Relaxed surfaces of LiBe4P3 (R-3m)

Miller indices refer to the conventional cell with roughly a = 3.7 Å, c = 27.3 Å. A slab's termination, or an adsorbate's site, needn't be the most stable one. Unless it was free, the lattice is the bulk crystal's, which may come from another functional.

A (0001) slab (16 Be, 4 Li and 12 P atoms), relaxed in r2SCAN:
32
Lattice="3.6138 0 0 0 6.2593 0 0 0 32.9279" pbc="T T F"
Li 0 0.042 7.585
P 1.807 5.208 8.733
P 0 2.09 8.764
Be 0 4.144 9.125
Be 1.807 1.071 9.305
Be 0 2.077 10.844
Be 1.807 5.228 10.834
P 0 4.183 11.732
P 1.807 1.034 11.772
Be 1.807 3.131 12.644
Be 0 0 12.677
Be 1.807 1.04 14.318
Be 0 4.176 14.286
P 1.807 3.133 14.735
P 0 6.258 14.765
Li 0 2.097 16.462
Li 1.807 5.206 16.466
P 1.807 1.045 18.163
P 0 4.17 18.193
Be 0 0.003 18.609
Be 1.807 3.126 18.641
Be 1.807 1.044 20.251
Be 0 4.171 20.284
P 0 0.009 21.156
P 1.807 3.119 21.196
Be 0 2.075 22.094
Be 1.807 5.226 22.084
Be 0 6.232 23.623
Be 1.807 3.158 23.803
P 0 2.095 24.195
P 1.807 5.212 24.163
Li 1.807 1.001 25.343

A (0001) slab (8 Be, 2 Li and 6 P atoms), relaxed in r2SCAN with the first 7 atoms held:
16
Lattice="3.6138 0 0 -1.8069 3.1297 0 0 0 31.2119" pbc="T T F"
P 1.807 1.043 11.747
Be 0 0 12.659
Be 1.807 1.043 14.293
P 0 0 14.748
Li 0 2.086 16.464
P 1.807 1.043 18.18
Be 0 0 18.635
Li 0 0 7.649
P 0 2.086 8.85
Be 1.807 1.043 9.473
Be 0 2.086 11.007
Be 1.807 1.043 20.286
P 0 0 21.094
Be 0 2.086 22.115
P 0 2.086 24.224
Be 0 0 24.362

A (0001) slab (8 Be, 2 Li and 6 P atoms), relaxed in r2SCAN with the first 7 atoms held:
16
Lattice="3.6138 0 0 -1.8069 3.1297 0 0 0 31.2119" pbc="T T F"
P 1.807 1.043 11.747
Be 0 0 12.659
Be 1.807 1.043 14.293
P 0 0 14.748
Li 0 2.086 16.464
P 1.807 1.043 18.18
Be 0 0 18.635
Li 0 0 7.525
P 0 2.086 8.819
Be 1.807 1.043 9.429
Be 0 2.086 10.954
Be 1.807 1.043 20.28
P 0 0 21.096
Be 0 2.086 22.077
P 0 2.086 24.183
Be 0 0 24.292
